Relaxed point defects in Sr3Zn4As2O4 (I4/mmm)

Each is one defect in a periodic cell, named by the atoms that it adds and removes. Nearby atoms may have rearranged, and its site needn't be the most stable one. Unless it was free, the lattice is the bulk crystal's, which may come from another functional.

One O vacancy (As18O35Sr27Zn36, charge +2), relaxed in r2SCAN:
116
Lattice="12.2221 0 0 0 12.2221 0 6.111 6.111 12.8164" pbc="T T T"
O 4.035 2.036 1.744
O 8.178 2.037 1.742
O 1.836 3.877 1.724
O 10.383 3.876 1.727
O 6.105 4.031 1.713
O 4.022 5.999 1.72
O 8.192 5.998 1.719
O 12.219 6.216 1.738
O 2.135 8.149 1.724
O 6.109 8.148 1.711
O 10.085 8.148 1.721
O 12.219 10.079 1.737
O 4.022 10.302 1.719
O 8.19 10.294 1.718
O 6.11 12.267 1.712
O 1.828 12.424 1.723
O 10.375 12.415 1.725
Zn 4.086 4.037 1.877
Zn 8.126 4.036 1.875
Zn 12.221 4.249 1.92
Zn 4.099 8.146 1.865
Zn 8.122 8.145 1.86
Zn 12.219 8.148 1.882
Zn 12.215 12.045 1.911
Zn 4.089 12.263 1.87
Zn 8.126 12.258 1.872
Sr 6.107 2.035 3.293
Sr 2.06 6.136 3.298
Sr 6.105 6.07 3.263
Sr 10.154 6.138 3.296
Sr 2.06 10.158 3.296
Sr 6.107 10.224 3.264
Sr 10.152 10.154 3.297
Sr 2.11 2.035 3.398
Sr 10.099 2.035 3.398
As 4.081 8.148 4.845
As 8.124 8.144 4.84
As 4.069 4.074 4.872
As 8.139 4.076 4.868
As 12.212 4.062 4.855
As 12.217 8.147 4.858
As 4.065 12.221 4.871
As 8.141 12.221 4.876
As 12.217 12.229 4.855
Zn 6.103 4.08 6.41
Zn 10.177 4.079 6.4
Zn 14.248 4.081 6.403
Zn 4.081 6.121 6.397
Zn 8.146 6.125 6.393
Zn 12.226 6.115 6.393
Zn 14.261 8.15 6.387
Zn 6.105 8.151 6.384
Zn 10.17 8.151 6.388
Zn 4.085 10.172 6.398
Zn 8.15 10.17 6.397
Zn 12.229 10.172 6.397
Zn 6.103 12.226 6.414
Zn 10.182 12.22 6.408
Zn 14.249 12.224 6.404
Zn 4.087 14.254 6.417
Zn 8.146 14.257 6.418
Zn 12.23 14.255 6.418
As 6.115 6.121 7.921
As 10.184 6.111 7.909
As 14.268 6.116 7.915
As 6.116 10.177 7.919
As 10.187 10.183 7.916
As 14.269 10.185 7.913
As 6.116 14.265 7.934
As 10.185 14.261 7.921
As 14.272 14.261 7.924
Sr 8.142 8.148 9.532
Sr 12.224 8.148 9.531
Sr 16.309 8.149 9.532
Sr 8.137 12.215 9.542
Sr 12.225 12.236 9.53
Sr 16.311 12.216 9.54
Sr 8.139 16.3 9.541
Sr 12.225 16.284 9.528
Sr 16.311 16.3 9.539
Zn 10.197 6.099 10.932
Zn 14.257 6.1 10.927
Zn 10.192 10.195 10.935
Zn 14.252 10.198 10.928
Zn 6.112 6.112 11.03
Zn 6.109 10.174 11.027
Zn 6.115 14.255 10.988
Zn 10.193 14.259 10.956
Zn 14.259 14.261 10.956
O 8.163 6.115 11.074
O 12.226 6.1 11.069
O 16.287 6.113 11.075
O 10.201 8.146 11.101
O 14.249 8.147 11.1
O 8.159 10.178 11.074
O 12.223 10.194 11.07
O 16.282 10.181 11.076
O 6.112 12.202 11.126
O 10.183 12.23 11.096
O 14.264 12.233 11.094
O 8.138 14.256 11.107
O 12.225 14.259 11.091
O 16.313 14.256 11.105
O 6.113 16.307 11.126
O 10.183 16.287 11.095
O 14.266 16.288 11.094
O 6.11 8.144 11.234
Sr 8.255 8.148 12.742
Sr 16.187 8.147 12.746
Sr 12.222 8.149 12.793
Sr 8.163 12.243 12.792
Sr 12.221 12.187 12.784
Sr 16.281 12.244 12.792
Sr 8.162 16.27 12.791
Sr 12.223 16.328 12.784
Sr 16.28 16.269 12.791

One As vacancy (As17O36Sr27Zn36, charge +1), loosely relaxed in r2SCAN:
116
Lattice="12.2221 0 0 0 12.2221 0 6.111 6.111 12.8164" pbc="T T T"
Sr 6.11 2.033 -0.001
Sr 2.033 6.109 -0.001
Sr 6.111 6.109 0.006
Sr 10.189 6.109 0.001
Sr 6.111 10.186 -0.001
O 4.066 2.028 1.714
O 8.148 2.03 1.712
O 2.027 4.065 1.715
O 6.106 4.069 1.725
O 10.187 4.067 1.713
O 4.068 6.107 1.726
O 8.148 6.108 1.725
O 12.22 6.108 1.748
O 2.029 8.149 1.712
O 6.108 8.148 1.724
O 10.187 8.15 1.712
O 4.069 10.186 1.713
O 8.149 10.185 1.714
O 6.109 12.221 1.746
Zn 12.22 12.219 1.717
O 12.221 2.008 1.762
Zn 4.075 8.139 1.848
Zn 8.141 8.14 1.848
O 12.22 10.205 1.763
O 2.014 12.221 1.759
O 10.204 12.22 1.759
Zn 4.073 4.073 1.851
Zn 8.139 4.075 1.851
Zn 12.217 4.069 1.866
Zn 12.218 8.144 1.865
Zn 4.071 12.217 1.867
Zn 8.145 12.218 1.861
Sr 10.17 2.045 3.249
Sr 2.046 10.171 3.249
Sr 10.174 10.174 3.249
Sr 2.046 2.043 3.258
Sr 6.108 2.036 3.27
Sr 2.037 6.108 3.271
Sr 6.108 6.109 3.279
Sr 10.18 6.108 3.267
Sr 6.108 10.18 3.269
As 12.213 4.005 4.886
As 4.064 4.065 4.869
As 8.146 4.068 4.872
As 4.064 8.148 4.873
As 8.148 8.152 4.868
As 12.218 8.231 4.889
As 4 12.216 4.89
As 8.23 12.218 4.89
Zn 6.104 4.079 6.39
Zn 10.181 4.073 6.4
Zn 14.249 4.071 6.398
Zn 4.082 6.104 6.39
Zn 8.15 6.108 6.389
Zn 12.232 6.111 6.437
Zn 6.107 8.149 6.389
Zn 10.18 8.154 6.401
Zn 14.251 8.157 6.406
Zn 4.076 10.182 6.402
Zn 8.156 10.182 6.402
Zn 12.231 10.321 6.375
Zn 6.111 12.223 6.442
Zn 10.328 12.227 6.37
Zn 14.124 12.22 6.373
Zn 12.225 14.118 6.367
Zn 4.076 14.252 6.399
Zn 8.159 14.252 6.405
As 6.115 6.113 7.931
As 10.191 6.109 7.922
As 14.27 6.112 7.927
As 6.113 10.187 7.925
As 10.209 10.206 7.899
As 14.247 10.204 7.908
As 10.209 14.244 7.907
As 14.24 14.238 7.902
As 6.116 14.262 7.927
Sr 8.149 8.145 9.549
Sr 16.304 8.142 9.548
Sr 12.224 8.152 9.546
Sr 8.153 12.222 9.547
Sr 16.296 12.223 9.546
Sr 8.146 16.301 9.546
Sr 12.225 16.294 9.546
Sr 16.302 16.298 9.545
Sr 12.225 12.221 9.572
Zn 6.112 6.107 11.004
Zn 10.193 6.11 10.967
Zn 14.258 6.11 10.97
Zn 6.115 10.188 10.971
Zn 10.191 10.187 10.98
Zn 14.26 10.188 10.975
Zn 6.115 14.253 10.967
Zn 10.192 14.254 10.981
Zn 14.259 14.255 10.98
O 8.152 6.108 11.107
O 12.224 6.11 11.103
O 16.297 6.108 11.104
O 6.113 8.146 11.105
O 10.185 8.149 11.083
O 14.265 8.149 11.084
O 8.152 10.18 11.082
O 12.224 10.181 11.103
O 16.298 10.18 11.085
O 6.113 12.221 11.104
O 10.185 12.22 11.104
O 14.264 12.221 11.102
O 8.154 14.261 11.083
O 12.225 14.26 11.102
O 16.297 14.261 11.082
O 6.113 16.292 11.108
O 10.184 16.293 11.085
O 14.266 16.293 11.083
Sr 8.164 8.161 12.804
Sr 16.28 8.162 12.807
Sr 8.163 16.279 12.806
Sr 16.281 16.278 12.807

One Sr vacancy (As18O36Sr26Zn36, charge -2), relaxed in r2SCAN:
116
Lattice="12.2221 0 0 0 12.2221 0 6.111 6.111 12.8164" pbc="T T T"
Sr 6.114 2.029 0.003
Sr 2.031 6.111 0
Sr 10.192 6.113 0.001
Sr 6.111 10.192 0.002
O 4.069 2.037 1.71
O 8.152 2.036 1.709
O 12.222 2.037 1.714
O 2.034 4.071 1.71
O 6.112 4.058 1.739
O 10.186 4.072 1.71
O 4.052 6.114 1.742
O 8.167 6.115 1.741
O 2.035 8.154 1.709
O 6.111 8.171 1.743
O 10.187 8.154 1.71
O 4.068 10.19 1.711
O 8.153 10.189 1.71
O 12.222 10.189 1.714
O 2.034 12.225 1.715
O 10.187 12.224 1.714
Zn 4.087 4.089 1.82
Zn 8.137 4.089 1.825
O 12.222 6.112 1.769
Zn 4.087 8.139 1.824
Zn 8.137 8.14 1.829
O 6.11 12.223 1.77
Zn 12.223 12.225 1.812
Zn 12.22 4.073 1.86
Zn 12.221 8.151 1.855
Zn 4.07 12.223 1.86
Zn 8.148 12.222 1.854
Sr 6.109 6.113 3.195
Sr 2.035 2.037 3.266
Sr 6.11 2.04 3.281
Sr 10.187 2.035 3.263
Sr 2.039 6.112 3.285
Sr 10.184 6.112 3.283
Sr 2.033 10.187 3.264
Sr 6.109 10.184 3.283
Sr 10.189 10.189 3.264
As 4.07 4.073 4.868
As 8.147 4.075 4.866
As 12.222 4.05 4.895
As 4.07 8.151 4.867
As 8.149 8.151 4.868
As 12.219 8.17 4.897
As 4.048 12.224 4.893
As 8.169 12.221 4.897
As 12.217 12.222 4.899
Zn 10.177 4.038 6.43
Zn 14.263 4.042 6.432
Zn 6.108 4.075 6.385
Zn 4.076 6.112 6.383
Zn 8.158 6.111 6.384
Zn 12.229 6.105 6.386
Zn 6.107 8.156 6.386
Zn 10.177 8.173 6.431
Zn 14.261 8.174 6.431
Zn 4.041 10.179 6.432
Zn 8.176 10.178 6.432
Zn 6.102 12.227 6.386
Zn 4.042 14.265 6.432
Zn 8.177 14.264 6.43
Zn 12.219 10.217 6.478
Zn 10.214 12.214 6.481
Zn 14.223 12.217 6.478
Zn 12.218 14.227 6.475
As 6.119 6.115 7.909
As 10.196 6.106 7.918
As 14.261 6.106 7.921
As 6.109 10.194 7.921
As 6.112 14.259 7.921
As 10.197 10.19 7.973
As 14.249 10.191 7.973
As 10.197 14.244 7.973
As 14.246 14.249 7.97
Sr 8.156 8.154 9.537
Sr 16.292 8.156 9.535
Sr 8.16 16.292 9.535
Sr 16.294 16.291 9.535
Sr 12.226 8.169 9.562
Sr 8.173 12.221 9.564
Sr 16.273 12.225 9.564
Sr 12.224 16.273 9.562
Zn 10.191 6.112 10.947
Zn 14.265 6.11 10.944
Zn 6.113 10.189 10.946
Zn 10.26 10.256 10.89
Zn 14.183 10.261 10.885
Zn 10.261 14.179 10.886
Zn 14.183 14.183 10.882
Zn 6.116 14.262 10.944
Zn 6.117 6.113 10.979
O 8.144 6.112 11.099
O 12.224 6.109 11.118
O 16.313 6.11 11.098
O 6.112 8.143 11.098
O 10.171 8.138 11.06
O 14.281 8.131 11.058
O 8.139 10.165 11.059
O 16.305 10.167 11.059
O 6.112 12.223 11.117
O 8.141 14.277 11.057
O 16.311 14.279 11.057
O 6.117 16.306 11.098
O 10.169 16.306 11.06
O 14.281 16.307 11.057
O 12.225 10.065 11.23
O 10.069 12.217 11.231
O 14.378 12.224 11.228
O 12.222 14.377 11.229
Sr 12.225 12.223 12.545
Sr 8.166 8.167 12.786
Sr 16.279 8.167 12.787
Sr 8.168 16.279 12.787
Sr 16.281 16.279 12.786

One Zn vacancy (As18O36Sr27Zn35, charge -2), loosely relaxed in r2SCAN:
116
Lattice="12.2221 0 0 0 12.2221 0 6.111 6.111 12.8164" pbc="T T T"
Sr 2.032 2.037 0.011
Sr 6.114 2.037 -0.001
Sr 10.197 2.037 0.011
O 4.072 2.033 1.723
O 8.148 2.032 1.722
O 12.222 2.039 1.712
O 2.038 4.074 1.724
O 6.109 4.066 1.725
O 10.181 4.074 1.724
O 4.081 6.103 1.724
O 8.139 6.103 1.723
O 12.222 6.129 1.677
O 2.047 8.147 1.734
O 6.109 8.147 1.732
O 10.172 8.148 1.735
O 4.081 10.186 1.723
O 8.139 10.185 1.721
O 12.222 10.169 1.679
O 2.04 12.223 1.724
O 6.11 12.227 1.722
O 10.182 12.221 1.725
Zn 12.221 8.149 1.835
Zn 4.068 4.065 1.873
Zn 8.149 4.065 1.874
Zn 12.221 4.083 1.917
Zn 4.073 8.144 1.878
Zn 8.144 8.143 1.876
Zn 4.069 12.222 1.871
Zn 8.149 12.221 1.866
Zn 12.224 12.216 1.908
Sr 2.016 2.037 3.314
Sr 6.109 2.034 3.29
Sr 10.201 2.036 3.313
Sr 2.03 6.107 3.279
Sr 6.111 6.096 3.275
Sr 10.19 6.107 3.278
Sr 2.03 10.186 3.278
Sr 6.111 10.199 3.276
Sr 10.19 10.185 3.28
As 12.223 4.095 4.817
As 12.22 12.2 4.813
As 4.059 4.062 4.891
As 8.163 4.062 4.901
As 4.073 8.151 4.885
As 8.151 8.15 4.89
As 12.224 8.151 4.856
As 4.047 12.236 4.9
As 8.164 12.241 4.908
Zn 12.22 6.079 6.319
Zn 12.219 10.218 6.325
Zn 10.329 3.93 6.404
Zn 14.105 3.925 6.405
Zn 6.107 4.054 6.393
Zn 4.041 6.078 6.404
Zn 8.181 6.079 6.405
Zn 10.208 8.143 6.418
Zn 6.106 8.153 6.401
Zn 14.24 8.15 6.419
Zn 4.041 10.222 6.407
Zn 8.18 10.221 6.409
Zn 6.101 12.239 6.395
Zn 10.334 12.372 6.406
Zn 14.097 12.378 6.406
Zn 4.047 14.267 6.485
Zn 8.19 14.268 6.491
As 6.115 6.108 7.919
As 10.202 6.091 7.913
As 14.241 6.093 7.91
As 6.111 10.186 7.926
As 10.2 10.2 7.909
As 14.251 10.199 7.911
As 6.122 14.257 7.951
As 10.167 14.259 8
As 14.282 14.263 7.994
Sr 8.17 8.148 9.538
Sr 12.229 8.148 9.523
Sr 16.287 8.147 9.537
Sr 8.156 12.227 9.534
Sr 12.23 12.239 9.501
Sr 16.299 12.227 9.532
Sr 8.155 16.289 9.533
Sr 12.226 16.274 9.503
Sr 16.301 16.289 9.532
Zn 6.122 6.113 10.94
Zn 10.199 6.108 10.946
Zn 14.267 6.108 10.943
Zn 6.121 10.184 10.939
Zn 10.198 10.188 10.941
Zn 14.265 10.188 10.941
Zn 10.178 14.258 10.9
Zn 14.27 14.255 10.9
Zn 6.115 14.26 10.972
O 8.161 6.117 11.09
O 12.233 6.109 11.091
O 16.303 6.117 11.091
O 6.118 8.148 11.081
O 10.2 8.147 11.09
O 14.26 8.147 11.09
O 8.16 10.176 11.091
O 12.23 10.184 11.093
O 16.301 10.176 11.091
O 6.117 12.209 11.077
O 10.19 12.217 11.09
O 14.266 12.216 11.09
O 8.133 14.257 11.134
O 12.224 14.255 11.101
O 16.317 14.257 11.133
O 6.116 16.31 11.077
O 10.189 16.299 11.09
O 14.266 16.298 11.089
Sr 8.154 12.217 12.815
Sr 12.224 12.228 12.803
Sr 16.295 12.218 12.815
Sr 8.153 16.298 12.814
Sr 12.224 16.284 12.8
Sr 16.296 16.297 12.814

One Zn vacancy (As18O36Sr27Zn35, charge -1, atomic moments summing to 0.6 μB), loosely relaxed in r2SCAN:
116
Lattice="12.2221 0 0 0 12.2221 0 6.111 6.111 12.8164" pbc="T T T"
Sr 2.032 2.037 0.012
Sr 6.114 2.038 -0.001
Sr 10.195 2.037 0.01
Sr 2.043 6.106 -0.001
O 4.068 2.034 1.721
O 8.152 2.032 1.718
O 12.221 2.037 1.718
O 2.034 4.076 1.732
O 6.11 4.066 1.723
O 10.183 4.075 1.729
O 4.08 6.102 1.717
O 8.14 6.102 1.713
O 12.222 6.128 1.684
O 2.051 8.146 1.732
O 6.109 8.147 1.724
O 10.171 8.148 1.733
O 4.08 10.188 1.714
O 8.139 10.187 1.711
O 12.222 10.167 1.682
O 2.035 12.22 1.727
O 6.109 12.227 1.718
O 10.184 12.218 1.728
Zn 12.223 8.148 1.825
Zn 4.069 4.066 1.864
Zn 8.148 4.066 1.858
Zn 12.219 4.08 1.899
Zn 4.076 8.144 1.865
Zn 8.142 8.144 1.86
Zn 4.069 12.222 1.855
Zn 8.147 12.22 1.853
Zn 12.222 12.214 1.893
Sr 2.022 2.037 3.294
Sr 6.111 2.033 3.273
Sr 10.195 2.031 3.292
Sr 2.037 6.112 3.266
Sr 6.112 6.099 3.264
Sr 10.185 6.111 3.266
Sr 2.034 10.183 3.266
Sr 6.111 10.195 3.263
Sr 10.182 10.183 3.264
As 12.218 4.103 4.838
As 12.228 12.2 4.839
As 4.06 4.062 4.892
As 8.166 4.066 4.902
As 4.069 8.149 4.881
As 8.149 8.153 4.879
As 12.221 8.152 4.869
As 4.058 12.233 4.893
As 8.159 12.235 4.903
Zn 10.306 3.949 6.409
Zn 14.12 3.938 6.407
Zn 6.105 4.065 6.402
Zn 4.049 6.081 6.399
Zn 8.167 6.091 6.404
Zn 12.218 6.086 6.371
Zn 10.193 8.149 6.407
Zn 6.106 8.154 6.398
Zn 14.244 8.152 6.405
Zn 4.055 10.212 6.404
Zn 8.178 10.218 6.409
Zn 12.224 10.213 6.368
Zn 6.104 12.236 6.406
Zn 14.144 12.336 6.406
Zn 10.32 12.351 6.407
Zn 4.052 14.258 6.45
Zn 8.182 14.265 6.449
As 6.111 6.113 7.925
As 10.196 6.093 7.911
As 14.255 6.103 7.913
As 6.112 10.184 7.93
As 10.199 10.198 7.915
As 14.254 10.196 7.913
As 6.119 14.261 7.943
As 10.167 14.256 7.975
As 14.282 14.253 7.969
Sr 8.165 8.148 9.549
Sr 12.227 8.147 9.54
Sr 16.292 8.149 9.549
Sr 8.149 12.22 9.549
Sr 12.226 12.236 9.521
Sr 16.303 12.223 9.546
Sr 8.153 16.295 9.546
Sr 12.23 16.284 9.521
Sr 16.304 16.297 9.547
Zn 10.178 14.261 10.914
Zn 14.268 14.257 10.918
Zn 6.121 6.115 10.953
Zn 10.198 6.109 10.959
Zn 14.266 6.11 10.954
Zn 6.12 10.181 10.955
Zn 10.197 10.187 10.953
Zn 14.266 10.188 10.954
Zn 6.114 14.259 10.982
O 8.162 6.117 11.1
O 12.232 6.106 11.094
O 16.3 6.118 11.1
O 6.118 8.147 11.088
O 10.199 8.147 11.095
O 14.259 8.149 11.092
O 8.161 10.175 11.1
O 12.23 10.188 11.094
O 16.3 10.177 11.1
O 6.117 12.206 11.081
O 10.187 12.222 11.083
O 14.266 12.221 11.085
O 8.131 14.257 11.13
O 12.223 14.258 11.095
O 16.317 14.258 11.13
O 6.115 16.312 11.079
O 10.189 16.297 11.086
O 14.267 16.296 11.083
Sr 12.223 12.228 12.803
Sr 16.295 12.218 12.815
Sr 8.153 16.298 12.814
Sr 12.223 16.285 12.802
Sr 16.295 16.297 12.814

One interstitial O atom (As18O37Sr27Zn36, charge -2), loosely relaxed in r2SCAN:
118
Lattice="12.2221 0 0 0 12.2221 0 6.111 6.111 12.8164" pbc="T T T"
Sr 6.133 2.042 0
Sr 10.019 6.288 0.001
Sr 10.018 10.013 0.001
Sr 2.043 10.17 -0.001
O 4.062 2.042 1.696
O 8.151 2.04 1.74
O 12.242 2.039 1.698
O 2.041 4.068 1.698
O 6.097 4.058 1.716
O 10.205 4.053 1.715
O 4.057 6.102 1.717
O 12.246 6.097 1.711
O 2.041 8.15 1.742
O 4.055 10.199 1.716
O 12.248 10.205 1.709
O 2.043 12.237 1.701
O 6.094 12.247 1.716
O 10.208 12.252 1.714
Zn 4.087 4.089 1.772
Zn 12.215 4.086 1.766
Zn 4.087 12.211 1.766
Zn 12.216 12.213 1.761
Zn 8.152 4.054 1.898
O 8.151 6.022 1.891
O 6.032 8.15 1.895
Zn 8.154 8.149 1.898
Zn 4.06 8.152 1.899
O 10.282 8.152 1.9
Zn 12.251 8.15 1.9
O 8.15 10.286 1.894
Zn 8.152 12.252 1.899
Sr 2.043 2.041 3.243
Sr 6.077 2.039 3.255
Sr 10.221 2.036 3.256
Sr 2.041 6.082 3.257
Sr 6.09 6.09 3.276
Sr 10.213 6.087 3.272
Sr 2.039 10.217 3.256
Sr 6.087 10.21 3.274
Sr 10.214 10.217 3.268
As 4.065 4.066 4.897
As 8.153 4.057 4.877
As 12.227 4.071 4.897
As 12.245 8.148 4.882
As 4.06 8.152 4.877
As 8.15 8.153 4.857
As 4.069 12.224 4.901
As 8.145 12.244 4.885
As 12.233 12.234 4.9
Zn 6.122 4.071 6.4
Zn 10.177 4.075 6.4
Zn 14.257 4.07 6.437
Zn 4.076 6.121 6.399
Zn 8.153 6.124 6.373
Zn 12.242 6.118 6.408
Zn 6.126 8.15 6.373
Zn 10.182 8.151 6.379
Zn 14.262 8.155 6.406
Zn 4.08 10.175 6.403
Zn 8.153 10.182 6.377
Zn 12.242 10.177 6.413
Zn 6.116 12.237 6.409
Zn 10.176 12.238 6.409
Zn 14.259 12.234 6.435
Zn 4.076 14.256 6.436
Zn 8.16 14.26 6.407
Zn 12.241 14.26 6.432
As 6.123 6.122 7.911
As 10.189 6.116 7.906
As 14.271 6.134 7.933
As 6.124 10.184 7.91
As 10.183 10.187 7.913
As 14.274 10.173 7.933
As 6.141 14.264 7.928
As 10.179 14.266 7.93
As 14.264 14.259 7.953
Sr 12.207 12.201 9.539
Sr 16.331 12.2 9.541
Sr 12.203 16.329 9.537
Sr 16.333 16.331 9.543
Sr 8.162 8.15 9.569
Sr 12.193 8.149 9.559
Sr 16.337 8.151 9.554
Sr 8.153 12.196 9.559
Sr 8.155 16.334 9.551
Zn 14.266 6.143 10.919
Zn 14.264 10.167 10.916
O 14.269 12.136 10.92
Zn 6.144 14.264 10.913
Zn 10.174 14.263 10.912
O 12.149 14.264 10.911
Zn 14.271 14.266 10.914
O 16.399 14.265 10.917
O 14.27 16.399 10.918
Zn 6.11 6.108 11.047
Zn 10.203 6.102 11.05
O 8.159 6.126 11.115
O 12.208 6.134 11.1
O 16.322 6.143 11.1
O 6.136 8.154 11.11
O 10.18 8.151 11.119
O 14.264 8.153 11.073
Zn 6.106 10.2 11.051
O 8.158 10.177 11.115
Zn 10.2 10.2 11.056
O 12.208 10.169 11.099
O 16.316 10.163 11.098
O 6.138 12.206 11.101
O 10.172 12.216 11.099
O 8.152 14.265 11.071
O 6.142 16.321 11.099
O 10.169 16.309 11.096
Sr 8.152 8.151 12.815
Sr 16.288 8.153 12.814
Sr 8.153 12.245 12.813
Sr 12.409 12.401 12.811
O 14.272 14.27 12.813
Sr 12.405 16.124 12.811

One interstitial As atom (As19O36Sr27Zn36, charge +1), loosely relaxed in r2SCAN:
118
Lattice="12.2221 0 0 0 12.2221 0 6.111 6.111 12.8164" pbc="T T T"
Sr 6.121 6.123 0.042
As 9.083 9.089 0.543
O 4.044 1.982 1.699
O 12.191 1.988 1.726
O 8.167 2.107 1.711
O 1.972 4.046 1.7
O 6.023 4.019 1.72
O 10.253 4.097 1.692
O 4.009 6.027 1.718
O 12.201 6.211 1.722
O 2.101 8.172 1.714
O 4.1 10.249 1.693
O 2.001 12.194 1.728
O 6.205 12.207 1.728
Zn 4.018 4.023 1.764
Zn 12.223 4.052 1.844
O 10.032 8.085 1.838
O 8.072 10.035 1.825
O 12.235 10.142 1.831
Zn 4.056 12.226 1.847
O 10.127 12.234 1.826
Zn 8.09 4.044 1.907
O 8.089 5.977 1.851
Zn 4.04 8.093 1.903
O 5.976 8.082 1.861
Zn 12.282 8.164 1.911
Zn 8.158 12.285 1.904
Zn 12.288 12.28 2.215
Zn 7.859 7.856 2.339
Sr 6.075 2.026 3.278
Sr 2.057 2.057 3.284
Sr 10.17 2.076 3.291
Sr 10.197 6.027 3.313
Sr 2.02 6.077 3.277
Sr 2.081 10.172 3.293
Sr 6.026 10.195 3.316
Sr 10.186 10.196 3.314
Sr 5.929 5.935 3.358
As 12.214 8.127 4.835
As 8.129 12.219 4.839
As 4.038 4.044 4.927
As 8.122 4.046 4.884
As 12.218 4.068 4.865
As 4.041 8.124 4.889
As 8.107 8.111 4.877
As 4.063 12.225 4.865
As 12.219 12.222 4.854
Zn 6.099 4.035 6.438
Zn 10.184 4.066 6.397
Zn 14.236 4.06 6.436
Zn 4.035 6.101 6.439
Zn 8.158 6.085 6.392
Zn 12.233 6.1 6.389
Zn 10.206 8.141 6.364
Zn 14.233 8.145 6.394
Zn 6.083 8.157 6.394
Zn 4.062 10.191 6.398
Zn 8.141 10.21 6.366
Zn 12.231 10.164 6.362
Zn 6.098 12.233 6.389
Zn 10.161 12.231 6.368
Zn 14.254 12.23 6.387
Zn 4.063 14.242 6.436
Zn 8.149 14.238 6.393
Zn 12.23 14.26 6.385
As 6.131 6.127 7.893
As 10.197 6.122 7.896
As 14.232 6.118 7.931
As 6.121 10.196 7.897
As 10.2 10.197 7.857
As 14.238 10.2 7.9
As 6.124 14.238 7.928
As 10.202 14.242 7.902
As 14.243 14.242 7.921
Sr 8.239 8.243 9.497
Sr 12.219 8.165 9.541
Sr 16.267 8.218 9.481
Sr 8.167 12.218 9.541
Sr 16.283 12.237 9.54
Sr 8.216 16.269 9.48
Sr 12.236 16.284 9.542
Sr 12.249 12.248 9.567
Sr 16.263 16.256 9.571
Zn 6.223 6.226 10.496
Zn 10.192 6.135 10.934
Zn 14.272 6.134 10.925
O 16.366 6.229 10.882
Zn 6.134 10.195 10.935
Zn 6.135 14.271 10.928
O 6.232 16.354 10.89
O 8.197 6.151 11.016
O 6.148 8.206 11.018
Zn 10.209 10.207 11.04
Zn 14.24 10.197 10.989
Zn 10.196 14.239 10.983
O 16.382 14.233 11.036
O 14.237 16.383 11.044
O 12.172 6.113 11.086
O 14.245 8.129 11.108
O 10.207 8.192 11.091
O 8.193 10.206 11.094
O 12.24 10.2 11.115
O 16.258 10.186 11.102
O 6.114 12.174 11.083
O 10.205 12.233 11.113
O 14.268 12.222 11.105
O 8.135 14.241 11.109
O 12.217 14.271 11.108
O 10.182 16.265 11.102
Zn 14.252 14.251 11.186
Sr 17.108 17.109 12.705
Sr 8.1 8.101 12.778
Sr 12.223 8.132 12.802
Sr 16.287 8.275 12.787
Sr 8.129 12.224 12.802
Sr 16.3 12.177 12.8
Sr 8.274 16.287 12.786
Sr 12.172 16.303 12.8
